Relaxed structures from a DFT study of these cases:
- (cyclopentadienyl)tris(dimethylamido)hafnium adsorbed on a full inhibitor layer of butylphosphonic acid (bound by BuPO3H2 → PC4H10O3* + ½ H2; 5.4 per nm²) on bare Cu(111)
- the reaction [C4H10O3P]* + HfCp(NMe2)3 → NMe2* + [C4H10O3P]Hf(C5H5)(NMe2)2* (HfCp(NMe2)3 = (cyclopentadienyl)tris(dimethylamido)hafnium) at a full inhibitor layer of butylphosphonic acid (bound by BuPO3H2 → PC4H10O3* + ½ H2; 5.4 per nm²) on bare Cu(111)
- the reaction HfCp(NMe2)3 → Hf(C5H5)(NMe2)2* + NMe2* (HfCp(NMe2)3 = (cyclopentadienyl)tris(dimethylamido)hafnium) at a full inhibitor layer of butylphosphonic acid (bound by BuPO3H2 → PC4H10O3* + ½ H2; 5.4 per nm²) on bare Cu(111)
- the reaction HfCp(NMe2)3 → C11H22HfN3* + H* (by C-H scission; HfCp(NMe2)3 = (cyclopentadienyl)tris(dimethylamido)hafnium) at a full inhibitor layer of butylphosphonic acid (bound by BuPO3H2 → PC4H10O3* + ½ H2; 5.4 per nm²) on bare Cu(111)
- (cyclopentadienyl)tris(dimethylamido)hafnium adsorbed on a full inhibitor layer of butylphosphonic acid (bound by BuPO3H2 → PC4H10O3* + ½ H2; 5.4 per nm²), less one molecule per cell, on bare Cu(111)
- the reaction [C4H9O3P]H* + HfCp(NMe2)3 → [C4H9O3P]Hf(C5H5)(NMe2)2* + HNMe2 (HfCp(NMe2)3 = (cyclopentadienyl)tris(dimethylamido)hafnium) at a full inhibitor layer of butylphosphonic acid (bound by BuPO3H2 → PC4H10O3* + ½ H2; 5.4 per nm²), less one molecule per cell, on bare Cu(111)
- the reaction HfCp(NMe2)3 → C11H22HfN3* + H* (by C-H scission; HfCp(NMe2)3 = (cyclopentadienyl)tris(dimethylamido)hafnium) at a full inhibitor layer of butylphosphonic acid (bound by BuPO3H2 → PC4H10O3* + ½ H2; 5.4 per nm²), less one molecule per cell, on bare Cu(111)

They can include metastable forms and reference structures, such as a clean host or a free molecule. Learned potentials proposed many of the starting structures, and made any amorphous part.

A slab (C39Cu108H93HfN3O21P7), relaxed in r2SCAN+rVV10 with the first 54 atoms held:
272
Lattice="13.0813 0 0 -6.5407 11.3288 0 0 0 35" pbc="T T F"
Cu 2.907 0 6
Cu 7.267 0 6
Cu 11.628 0 6
Cu 0.727 1.259 6
Cu 5.087 1.259 6
Cu 9.448 1.259 6
Cu -1.454 2.518 6
Cu 2.907 2.518 6
Cu 7.267 2.518 6
Cu 0.727 3.776 6
Cu 5.087 3.776 6
Cu 9.448 3.776 6
Cu -1.454 5.035 6
Cu 2.907 5.035 6
Cu 7.267 5.035 6
Cu -3.634 6.294 6
Cu 0.727 6.294 6
Cu 5.087 6.294 6
Cu -1.454 7.553 6
Cu 2.907 7.553 6
Cu 7.267 7.553 6
Cu -3.634 8.811 6
Cu 0.727 8.811 6
Cu 5.087 8.811 6
Cu -5.814 10.07 6
Cu -1.453 10.07 6
Cu 2.907 10.07 6
Cu 1.454 0 8.055
Cu 5.814 0 8.055
Cu 10.174 0 8.055
Cu -0.727 1.259 8.055
Cu 3.634 1.259 8.055
Cu 7.994 1.259 8.055
Cu 1.454 2.518 8.055
Cu 5.814 2.518 8.055
Cu 10.174 2.518 8.055
Cu -0.727 3.776 8.055
Cu 3.634 3.776 8.055
Cu 7.994 3.776 8.055
Cu -2.907 5.035 8.055
Cu 1.454 5.035 8.055
Cu 5.814 5.035 8.055
Cu -0.727 6.294 8.055
Cu 3.634 6.294 8.055
Cu 7.994 6.294 8.055
Cu -2.907 7.553 8.055
Cu 1.454 7.553 8.055
Cu 5.814 7.553 8.055
Cu -5.087 8.811 8.055
Cu -0.727 8.811 8.055
Cu 3.634 8.811 8.055
Cu -2.907 10.07 8.055
Cu 1.454 10.07 8.055
Cu 5.814 10.07 8.055
Cu 4.348 0.004 10.088
Cu 2.183 1.245 10.14
Cu 6.538 1.236 10.098
Cu 10.904 1.227 10.095
Cu 0.003 2.513 10.091
Cu 4.339 2.512 10.083
Cu 8.729 2.484 10.123
Cu 2.162 3.755 10.143
Cu 6.543 3.763 10.094
Cu 10.889 3.758 10.098
Cu 0.01 5.026 10.111
Cu 4.346 5.029 10.117
Cu 8.718 4.991 10.093
Cu -2.191 6.288 10.111
Cu 2.154 6.289 10.106
Cu 6.52 6.262 10.099
Cu -0.029 7.533 10.106
Cu 4.371 7.529 10.125
Cu 8.706 7.521 10.065
Cu -2.184 8.8 10.077
Cu 2.191 8.812 10.098
Cu 6.512 8.813 10.132
Cu -4.378 10.056 10.107
Cu -0.016 10.069 10.096
Cu 4.36 10.058 10.145
Cu 2.161 11.307 10.107
Cu 6.544 11.304 10.103
Cu -3.667 8.743 12.05
Cu 5.068 1.249 12.081
Cu 9.46 1.208 12.125
Cu 0.767 1.253 12.096
Cu 7.296 2.493 12.097
Cu 11.622 2.507 12.077
Cu 5.078 3.778 12.075
Cu -1.477 5.017 12.082
Cu 2.884 5.046 12.121
Cu 7.268 4.996 12.123
Cu 9.438 6.248 12.08
Cu 2.883 7.55 12.1
Cu 7.241 7.532 12.056
Cu 0.721 8.819 12.068
Cu -1.463 10.073 12.073
Cu 5.129 11.302 12.134
Cu 2.898 2.517 12.208
Cu 9.478 3.679 12.192
Cu 0.693 3.766 12.178
Cu 5.08 6.242 12.206
Cu 0.707 6.346 12.164
Cu -1.476 7.557 12.171
Cu 5.066 8.779 12.214
Cu 2.89 10.036 12.164
Cu 7.298 9.997 12.206
Cu -3.634 11.296 12.151
Cu 0.683 11.303 12.173
O 5.641 2.456 13.72
O -0.388 0.946 13.771
O 8.311 5.863 13.791
O 9.682 0.029 13.869
O -2.502 10.462 13.9
O -2.342 7.936 14.044
O 0.177 3.902 14.118
O 0.407 6.478 14.127
O 4.48 8.585 14.157
O 0.645 11.234 14.245
O 9.315 3.583 14.283
O 5.249 6.157 14.258
O -5.705 10.125 14.288
O 3.224 2.561 14.435
H 2.623 4.081 14.736
H -2.489 6.578 14.734
P 0.338 0.132 14.849
O 2.335 5.032 14.775
P 9.066 4.995 14.809
P 0.738 5.151 14.781
P -2.191 9.265 14.799
P 8.551 0.141 14.898
P 4.687 2.659 14.906
H -0.189 10.126 14.883
H 2.119 1.52 14.979
H 5.043 4.883 14.99
P 5.127 7.497 14.997
H 6.881 8.791 14.979
H 8.896 2.325 15.056
O -2.635 5.663 15.144
O -0.738 9.415 15.364
O 1.498 0.947 15.515
O 6.557 7.973 15.472
O 8.614 1.528 15.622
O 4.952 4.041 15.578
H 4.896 0.508 15.801
H 1.973 9.299 15.784
H 5.058 10.429 15.826
H -4.206 8.785 15.904
H 7.23 4.369 16.134
C 5.041 1.507 16.218
H 3.32 6.627 16.197
C -3.249 9.191 16.242
C 2.205 10.277 16.221
C 5.774 11.158 16.217
C 8.147 4.931 16.337
H 11.764 0.757 16.41
H 6.112 1.613 16.423
C 0.259 5.225 16.507
H -0.832 5.286 16.521
C 4.188 7.221 16.504
H 3.26 10.267 16.495
H 7.843 5.961 16.554
H -3.443 10.218 16.571
H 3.812 8.193 16.829
H 0.399 3.112 16.927
H 0.643 6.177 16.894
H -2.456 7.333 17.023
H 7.066 9.76 17.237
H 0.304 10.665 17.179
H 3.151 1.555 17.27
H 9.259 3.315 17.253
H 1.852 4.013 17.316
H 5.369 5.595 17.312
C 0.756 4.057 17.352
C -2.68 8.343 17.382
C 4.214 1.699 17.491
C 8.91 4.32 17.512
C 1.35 10.54 17.463
C 6.465 10.642 17.477
H 9.805 4.918 17.72
C 4.927 6.534 17.653
H -1.726 8.766 17.715
H 0.62 0.074 17.849
H 8.209 0.15 17.931
H 4.324 2.727 17.856
H 5.754 7.169 17.992
H 1.163 8.463 17.973
H 8.497 7.799 18.208
H 4.788 9.51 18.189
H -1.91 11.033 18.152
H 3.135 5.658 18.445
H 7.132 3.673 18.519
C 1.455 9.397 18.468
C 4.653 0.716 18.571
C -3.65 8.259 18.555
C 5.471 10.276 18.571
H 5.701 0.909 18.828
H -0.794 4.136 18.841
C 0.301 4.181 18.802
C 8.038 4.244 18.759
C 3.985 6.243 18.819
H 2.504 9.269 18.762
H 4.851 11.153 18.798
H -3.913 9.273 18.879
H 7.698 5.253 19.023
H 0.581 5.171 19.183
H 3.565 7.184 19.193
H 0.644 2.105 19.329
H -2.807 6.46 19.425
H -0.46 9.69 19.439
H 2.748 0.556 19.59
H 5.062 4.534 19.607
H 6.767 8.887 19.606
H 9.063 2.583 19.704
C 0.904 3.105 19.691
H 1.994 3.172 19.695
C -3.087 7.471 19.729
C 0.596 9.617 19.706
C 3.795 0.761 19.826
C 6.155 9.765 19.829
C 8.754 3.604 19.938
C 4.663 5.49 19.955
H -2.192 7.953 20.13
H 9.655 4.163 20.204
H 0.868 10.546 20.214
H 3.839 1.744 20.303
H 6.812 10.528 20.256
H 5.5 6.064 20.364
H 0.702 8.796 20.419
H -3.814 7.385 20.541
H 3.375 10.929 20.472
H 4.124 0.021 20.56
H 5.44 9.484 20.605
H 11.886 1.395 20.722
H 0.559 3.189 20.724
H 8.119 3.559 20.826
H 3.968 5.286 20.772
C 10.005 0.332 21.259
C 11.04 1.285 21.384
H 2.889 9.1 21.5
H 3.811 7.615 21.769
H 1.543 0.844 21.855
H -4.971 9.743 22.03
C 9.105 0.513 22.339
C 3.267 8.429 22.27
C 10.787 2.049 22.546
H 1.679 11.253 22.531
C 1.07 0.853 22.85
H 2.4 7.97 22.772
H 0.498 1.778 22.939
H 11.395 2.859 22.924
C -5.518 9.809 22.984
C 9.588 1.574 23.135
H 6.932 8.923 23.066
N -6.309 11.021 23.059
N 4.114 9.126 23.212
Hf 4.759 11.062 23.389
H 1.883 0.897 23.591
H 5.134 7.366 23.809
H -4.767 9.771 23.788
H 9.135 1.951 24.039
C 4.559 8.199 24.242
H 3.705 7.757 24.779
H 5.192 8.7 24.977
N 4.734 11.323 25.414
H 2.675 10.894 25.463
H 0.211 0.441 25.744
C 3.481 11.216 26.13
C 12.353 0.381 26.295
H 9.718 0.843 26.586
H 12.168 1.36 26.766
H 3.544 10.476 26.943
H 5.943 10.984 27.112

A slab (C39Cu108H93HfN3O21P7), relaxed in r2SCAN+rVV10 with the first 54 atoms held:
272
Lattice="13.0813 0 0 -6.5407 11.3288 0 0 0 35" pbc="T T F"
Cu 2.907 0 6
Cu 7.267 0 6
Cu 11.628 0 6
Cu 0.727 1.259 6
Cu 5.087 1.259 6
Cu 9.448 1.259 6
Cu -1.454 2.518 6
Cu 2.907 2.518 6
Cu 7.267 2.518 6
Cu 0.727 3.776 6
Cu 5.087 3.776 6
Cu 9.448 3.776 6
Cu -1.454 5.035 6
Cu 2.907 5.035 6
Cu 7.267 5.035 6
Cu -3.634 6.294 6
Cu 0.727 6.294 6
Cu 5.087 6.294 6
Cu -1.454 7.553 6
Cu 2.907 7.553 6
Cu 7.267 7.553 6
Cu -3.634 8.811 6
Cu 0.727 8.811 6
Cu 5.087 8.811 6
Cu -5.814 10.07 6
Cu -1.453 10.07 6
Cu 2.907 10.07 6
Cu 1.454 0 8.055
Cu 5.814 0 8.055
Cu 10.174 0 8.055
Cu -0.727 1.259 8.055
Cu 3.634 1.259 8.055
Cu 7.994 1.259 8.055
Cu 1.454 2.518 8.055
Cu 5.814 2.518 8.055
Cu 10.174 2.518 8.055
Cu -0.727 3.776 8.055
Cu 3.634 3.776 8.055
Cu 7.994 3.776 8.055
Cu -2.907 5.035 8.055
Cu 1.454 5.035 8.055
Cu 5.814 5.035 8.055
Cu -0.727 6.294 8.055
Cu 3.634 6.294 8.055
Cu 7.994 6.294 8.055
Cu -2.907 7.553 8.055
Cu 1.454 7.553 8.055
Cu 5.814 7.553 8.055
Cu -5.087 8.811 8.055
Cu -0.727 8.811 8.055
Cu 3.634 8.811 8.055
Cu -2.907 10.07 8.055
Cu 1.454 10.07 8.055
Cu 5.814 10.07 8.055
Cu 2.164 1.246 10.114
Cu 6.53 1.236 10.095
Cu 10.887 1.236 10.092
Cu -0.019 2.497 10.062
Cu 4.34 2.502 10.087
Cu 8.734 2.493 10.112
Cu 2.183 3.756 10.077
Cu 6.542 3.767 10.093
Cu 10.892 3.783 10.143
Cu -0.014 5.046 10.106
Cu 4.362 5.018 10.104
Cu 8.726 5.005 10.107
Cu 2.169 6.303 10.107
Cu 6.527 6.269 10.091
Cu -0.024 7.517 10.131
Cu 4.361 7.52 10.116
Cu 8.723 7.526 10.096
Cu -2.183 8.772 10.089
Cu 2.192 8.807 10.113
Cu 6.514 8.801 10.12
Cu -4.384 10.047 10.097
Cu -0.02 10.058 10.096
Cu 4.344 10.057 10.127
Cu -2.195 11.32 10.088
Cu 2.15 11.309 10.112
Cu 6.538 11.297 10.095
Cu -2.183 6.27 10.178
Cu 0.725 3.749 12.019
Cu 2.873 0.006 12.095
Cu 5.054 1.246 12.101
Cu 9.444 1.218 12.139
Cu 0.723 1.256 12.095
Cu 7.285 2.487 12.067
Cu 11.622 2.5 12.087
Cu 5.085 3.754 12.095
Cu 2.902 5.006 12.07
Cu 7.26 5.002 12.108
Cu 7.239 7.535 12.067
Cu -3.677 8.763 12.084
Cu 0.719 8.795 12.073
Cu -1.467 10.053 12.069
Cu 5.091 11.312 12.101
Cu 2.857 2.513 12.174
Cu 9.455 3.694 12.203
Cu -1.417 4.978 12.247
Cu 5.086 6.228 12.167
Cu 0.781 6.288 12.192
Cu 9.452 6.26 12.151
Cu -1.435 7.515 12.223
Cu 2.904 7.563 12.154
Cu 5.068 8.789 12.158
Cu 7.253 10.011 12.188
Cu 2.864 10.067 12.171
Cu 0.643 11.303 12.169
O -2.826 9.896 13.678
O -0.376 1.049 13.812
O 5.411 2.585 13.811
O 8.205 5.935 13.805
O 2.986 11.326 13.906
O 4.065 8.41 13.972
O 1.259 5.972 14.126
O 8.962 3.575 14.243
O 5.081 6.103 14.226
O -1.705 7.688 14.21
O 7.014 10.031 14.25
O 0.474 11.285 14.233
O 2.936 2.351 14.298
O -1.005 4.798 14.267
P -2.251 8.974 14.788
P 0.175 0.077 14.86
P 8.376 0.14 14.914
P 4.324 2.693 14.884
H 1.727 3.4 14.875
H 4.607 4.906 14.914
P 8.719 4.953 14.876
P 4.743 7.427 14.928
H 2.041 1.256 15
P 0.318 5.128 14.974
H -2.215 5.263 15.009
H 6.457 8.809 14.99
H -0.527 10.336 14.99
H 8.693 2.319 15.065
O 1.014 3.79 15.435
O 1.466 0.641 15.547
O 4.282 4.121 15.5
O -3.061 5.482 15.541
H -4.303 8.115 15.549
O 6.045 8.057 15.537
O -1.141 9.773 15.565
O 8.481 1.514 15.652
H 1.6 9.32 15.799
H 4.766 10.569 15.775
H 4.555 0.594 15.91
H 6.692 4.319 15.894
H 2.925 6.383 15.929
C -3.531 8.737 16.016
C 7.565 4.881 16.237
H -3.97 9.732 16.158
C 1.941 10.265 16.236
C 5.537 11.226 16.187
C 4.679 1.622 16.261
H -0.691 6.76 16.347
C 3.685 7.063 16.328
H 11.613 0.874 16.354
H 7.227 5.91 16.404
H 5.743 1.749 16.493
C -0.006 5.932 16.547
H 2.993 10.14 16.497
H 3.17 7.987 16.597
H 0.948 6.374 16.853
H 2.748 1.844 17.215
H -2.785 7.108 17.208
H 6.746 9.781 17.245
H 0.112 10.899 17.212
H 8.513 3.267 17.33
H 4.954 5.589 17.276
H -1.52 4.638 17.387
C -3.086 8.147 17.354
C 3.806 1.879 17.491
C 8.143 4.279 17.521
C 1.127 10.606 17.488
C 6.132 10.655 17.473
C 4.365 6.463 17.559
H 0.129 4.14 17.737
C -0.526 5.013 17.654
H -2.209 8.689 17.726
H 9.005 4.872 17.842
H 0.258 0.07 17.921
H 3.994 2.888 17.874
H 0.705 8.54 17.88
H 8.118 0.14 17.992
H 5.062 7.192 17.987
H 7.98 7.739 17.979
H 4.436 9.466 18.028
H -2.571 11.173 18.144
H 2.662 5.305 18.159
H 6.224 3.69 18.276
C -4.203 8.218 18.39
C 1.049 9.417 18.44
C 5.06 10.25 18.475
C 4.076 0.847 18.578
C 7.104 4.239 18.633
C 3.333 6.051 18.604
H -4.47 9.268 18.555
H 4.396 11.104 18.658
H 6.761 5.26 18.837
H 2.057 9.173 18.801
H 5.12 0.929 18.905
H -1.223 6.612 18.919
H 2.708 6.918 18.852
C -0.592 5.722 19.003
H 0.409 6.082 19.269
H -0.911 9.799 19.271
H 2.1 0.869 19.45
H -3.61 6.508 19.59
H 6.292 8.877 19.606
C 0.115 9.657 19.618
H 7.95 2.575 19.742
H 4.494 4.562 19.675
C -3.834 7.571 19.718
C 3.14 0.993 19.766
H -2.113 4.425 19.85
C 5.652 9.746 19.782
C 7.624 3.604 19.913
C 3.95 5.487 19.877
C -1.121 4.811 20.102
H 3.23 1.982 20.223
H -0.462 3.95 20.243
H -2.949 8.044 20.153
H 0.397 10.556 20.171
H 8.482 4.154 20.307
H 4.658 6.194 20.318
H 0.119 8.814 20.312
H 6.262 10.518 20.257
H 2.807 11.055 20.258
H 11.215 1.635 20.419
H 8.435 7.655 20.443
H 3.343 0.247 20.539
H 4.883 9.455 20.501
H 3.185 5.269 20.626
H 6.859 3.586 20.692
C 9.398 0.497 21.012
C 10.38 1.507 21.092
H -1.201 5.334 21.058
H 0.883 1.148 21.426
H 2.373 9.268 21.374
H 3.352 7.827 21.679
C 8.497 0.67 22.093
C 10.095 2.301 22.226
C 2.782 8.637 22.161
H -5.493 10.135 22.152
H 7.645 0.045 22.317
H -0.226 2.236 22.28
C 0.397 1.348 22.393
H 10.664 3.154 22.567
H 1.937 8.161 22.682
N 12.705 0.214 22.849
C 8.927 1.788 22.842
H 1.199 1.595 23.106
N 3.604 9.395 23.079
C 7.034 10.401 23.066
Hf 10.696 0.046 23.17
H 6.464 9.521 23.369
H 8.459 2.175 23.735
H 4.732 7.716 23.724
H -5.302 10.608 23.848
C 4.086 8.511 24.13
H 3.249 8.014 24.644
H 4.656 9.063 24.879
N 10.655 0.335 25.189
H 2.131 10.969 25.255
H -0.493 1.073 25.491
C 9.427 0.082 25.912
C 11.667 0.904 26.049
H 9.001 1.002 26.344
H 11.347 1.865 26.484
H 3.047 10.708 26.743
H 11.896 0.235 26.894

A slab (C39Cu108H93HfN3O21P7), relaxed in r2SCAN+rVV10 with the first 54 atoms held:
272
Lattice="13.0813 0 0 -6.5407 11.3288 0 0 0 35" pbc="T T F"
Cu 2.907 0 6
Cu 7.267 0 6
Cu 11.628 0 6
Cu 0.727 1.259 6
Cu 5.087 1.259 6
Cu 9.448 1.259 6
Cu -1.454 2.518 6
Cu 2.907 2.518 6
Cu 7.267 2.518 6
Cu 0.727 3.776 6
Cu 5.087 3.776 6
Cu 9.448 3.776 6
Cu -1.454 5.035 6
Cu 2.907 5.035 6
Cu 7.267 5.035 6
Cu -3.634 6.294 6
Cu 0.727 6.294 6
Cu 5.087 6.294 6
Cu -1.454 7.553 6
Cu 2.907 7.553 6
Cu 7.267 7.553 6
Cu -3.634 8.811 6
Cu 0.727 8.811 6
Cu 5.087 8.811 6
Cu -5.814 10.07 6
Cu -1.453 10.07 6
Cu 2.907 10.07 6
Cu 1.454 0 8.055
Cu 5.814 0 8.055
Cu 10.174 0 8.055
Cu -0.727 1.259 8.055
Cu 3.634 1.259 8.055
Cu 7.994 1.259 8.055
Cu 1.454 2.518 8.055
Cu 5.814 2.518 8.055
Cu 10.174 2.518 8.055
Cu -0.727 3.776 8.055
Cu 3.634 3.776 8.055
Cu 7.994 3.776 8.055
Cu -2.907 5.035 8.055
Cu 1.454 5.035 8.055
Cu 5.814 5.035 8.055
Cu -0.727 6.294 8.055
Cu 3.634 6.294 8.055
Cu 7.994 6.294 8.055
Cu -2.907 7.553 8.055
Cu 1.454 7.553 8.055
Cu 5.814 7.553 8.055
Cu -5.087 8.811 8.055
Cu -0.727 8.811 8.055
Cu 3.634 8.811 8.055
Cu -2.907 10.07 8.055
Cu 1.454 10.07 8.055
Cu 5.814 10.07 8.055
Cu 2.199 1.239 10.143
Cu 6.524 1.25 10.079
Cu 10.913 1.27 10.127
Cu -0.019 2.508 10.093
Cu 4.337 2.51 10.095
Cu 8.729 2.506 10.112
Cu 2.172 3.742 10.096
Cu 6.534 3.774 10.087
Cu -0.034 5.024 10.124
Cu 4.348 5.037 10.107
Cu 8.711 5.002 10.121
Cu -2.177 6.254 10.112
Cu 2.135 6.284 10.098
Cu 6.508 6.263 10.117
Cu -0.023 7.518 10.089
Cu 8.715 7.517 10.094
Cu 4.361 7.551 10.122
Cu -2.194 8.75 10.114
Cu 2.191 8.817 10.084
Cu 6.508 8.8 10.092
Cu -4.343 10.048 10.117
Cu -0.011 10.056 10.065
Cu 4.359 10.081 10.135
Cu -2.192 11.317 10.116
Cu 2.162 11.321 10.091
Cu 6.544 11.312 10.065
Cu -2.182 3.786 10.17
Cu 0.732 8.79 12.045
Cu 11.67 0.005 12.122
Cu 0.766 1.232 12.064
Cu 9.451 1.24 12.099
Cu 5.045 1.251 12.101
Cu 7.266 2.501 12.063
Cu 0.731 3.771 12.073
Cu 5.055 3.814 12.072
Cu 2.856 5.04 12.079
Cu 9.474 6.232 12.071
Cu 2.851 7.545 12.09
Cu 7.224 7.542 12.056
Cu -3.661 8.729 12.149
Cu -1.463 9.995 12.056
Cu 2.87 10.032 12.143
Cu 7.281 10.014 12.066
Cu 0.634 11.303 12.094
Cu -1.436 2.581 12.182
Cu 2.868 2.55 12.232
Cu 9.423 3.701 12.184
Cu 7.229 5.048 12.168
Cu 0.721 6.259 12.187
Cu 5.009 6.298 12.213
Cu -1.434 7.5 12.153
Cu 5.07 8.827 12.204
Cu -3.615 11.294 12.212
O 5.517 2.628 13.726
O 9.496 0.059 13.809
O -0.092 0.394 13.774
O -0.49 6.639 13.865
O 6.965 0.065 14.166
O -0.784 2.78 14.189
O 7.356 5.216 14.242
O -3.358 6.142 14.192
O -3.621 8.582 14.241
O 4.853 9.022 14.215
O -3.465 11.131 14.225
O 4.532 6.488 14.324
O 3.087 2.75 14.379
O 9.384 3.679 14.352
H -3.499 7.153 14.394
H -0.776 10.442 14.519
O -1.403 9.658 14.579
H 1.866 5.562 14.678
P 8.341 0.194 14.799
P -0.246 1.493 14.828
P 8.775 5.006 14.761
H 6.927 6.599 14.766
P -2.962 9.834 14.808
P 4.525 2.895 14.868
H 8.825 2.348 15.031
H -1.016 4.104 15.007
H 4.685 5.138 14.977
P 5.131 7.746 14.966
H 1.895 2.069 15.075
O 6.68 7.505 15.149
P -0.337 6.21 15.316
O 4.781 4.287 15.533
O 8.486 1.558 15.566
O 1.091 1.739 15.606
O -1.119 4.882 15.643
C 1.415 5.905 15.618
H 1.838 9.317 15.565
H 10.745 0.935 15.683
H 1.85 6.891 15.812
H 4.8 0.788 15.88
C 11.745 0.882 16.109
C 1.959 10.283 16.071
C 4.935 1.809 16.234
H -5.329 10.234 16.248
H 5.441 11.146 16.218
H 1.556 3.898 16.341
O -0.827 7.242 16.335
H 6.009 1.944 16.396
H 2.984 10.328 16.446
C 8.73 5.251 16.544
H 3.425 7.922 16.608
C -3.22 9.854 16.583
H 7.661 3.377 16.716
C 1.748 4.903 16.723
H 8.028 6.079 16.697
C 4.517 7.954 16.655
H 9.728 5.596 16.837
H -0.064 10.293 16.813
H 2.825 4.952 16.91
H 4.78 8.976 16.949
H -2.79 10.792 16.938
H -4.996 8.72 17.046
H -2.625 9.041 17.018
C -4.689 9.769 17.006
C 0.95 10.443 17.199
H -1.445 2.676 17.312
C 8.3 4.009 17.334
H 4.89 5.937 17.345
H 3.092 1.862 17.362
C 11.799 1.6 17.453
C 4.152 2.094 17.515
H 9.188 3.404 17.542
H 7.536 0.139 17.588
H 4.204 3.168 17.725
C 5.03 6.965 17.696
H 6.111 7.101 17.821
H -0.28 1.495 17.881
H -0.074 4.916 17.856
C 0.999 5.043 18.04
H 1.109 8.442 17.954
H 9.761 1.306 18.086
Cu -1.314 7.088 18.089
H 1.574 0.208 18.192
C 1.198 9.467 18.337
C 10.767 1.046 18.433
H 6.486 4.462 18.375
H 1.128 6.059 18.442
H 6.036 10.095 18.449
C -4.914 10.454 18.354
H 4.27 11.28 18.426
H -3.96 6.943 18.532
H 4.526 0.262 18.605
H 1.427 3.007 18.589
C 7.539 4.31 18.628
C 4.698 1.337 18.721
H 5.783 1.458 18.74
H 2.226 9.581 18.702
H -2.726 4.923 18.757
H 3.257 6.961 18.906
C 1.466 3.999 19.043
C 4.329 7.152 19.039
H -4.039 10.3 18.995
H 7.876 5.25 19.07
H -0.815 9.54 19.126
C 6.922 9.964 19.074
H 7.532 2.217 19.204
H 2.499 4.18 19.349
H 4.413 8.203 19.343
H 6.998 8.896 19.303
H -3.485 8.408 19.373
C -3.556 7.327 19.472
C 0.215 9.685 19.473
C 7.679 3.198 19.66
C -2.341 5.273 19.719
N -2.211 6.754 19.748
C 10.991 1.546 19.853
H 10.948 2.637 19.891
H 0.853 3.97 19.947
H -1.367 4.808 19.867
H 4.807 5.203 19.86
H 0.29 10.705 19.862
C 4.115 1.813 20.044
H 6.748 10.499 20.012
H 3.038 1.633 20.097
H 8.682 3.192 20.094
C 4.879 6.257 20.141
H 11.978 1.246 20.216
H 4.274 2.887 20.172
H 5.936 6.469 20.33
H 8.808 7.077 20.27
H 0.384 8.994 20.298
H 10.241 1.158 20.547
H 6.958 3.303 20.475
H 10.042 4.916 20.487
H 1.027 6.194 20.519
H -2.697 10.456 20.817
H 4.583 1.311 20.895
H 4.335 6.39 21.079
H -3.651 9.058 21.332
C 0.654 6.288 21.527
C -2.929 9.807 21.67
H -0.385 4.341 21.872
Hf -1.656 7.213 21.856
H -0.573 10.949 22.034
H 1.354 8.308 22.124
C -0.095 5.315 22.239
N -1.725 9.194 22.22
C 0.828 7.4 22.377
H -3.44 10.416 22.428
H 10.263 4.455 22.569
H 8.53 4.789 22.574
N -3.324 6.499 22.788
C -0.878 10.217 22.792
C 9.493 5.089 23.012
H 7.749 7.118 23.043
H 0.022 9.789 23.227
H -4.115 8.353 23.416
C -0.386 5.835 23.521
C 8.747 7.289 23.473
C 0.178 7.127 23.603
H -1.411 10.769 23.579
H 9.448 4.86 24.088
H -0.959 5.342 24.291
H 8.692 7.017 24.538
H 0.106 7.792 24.451
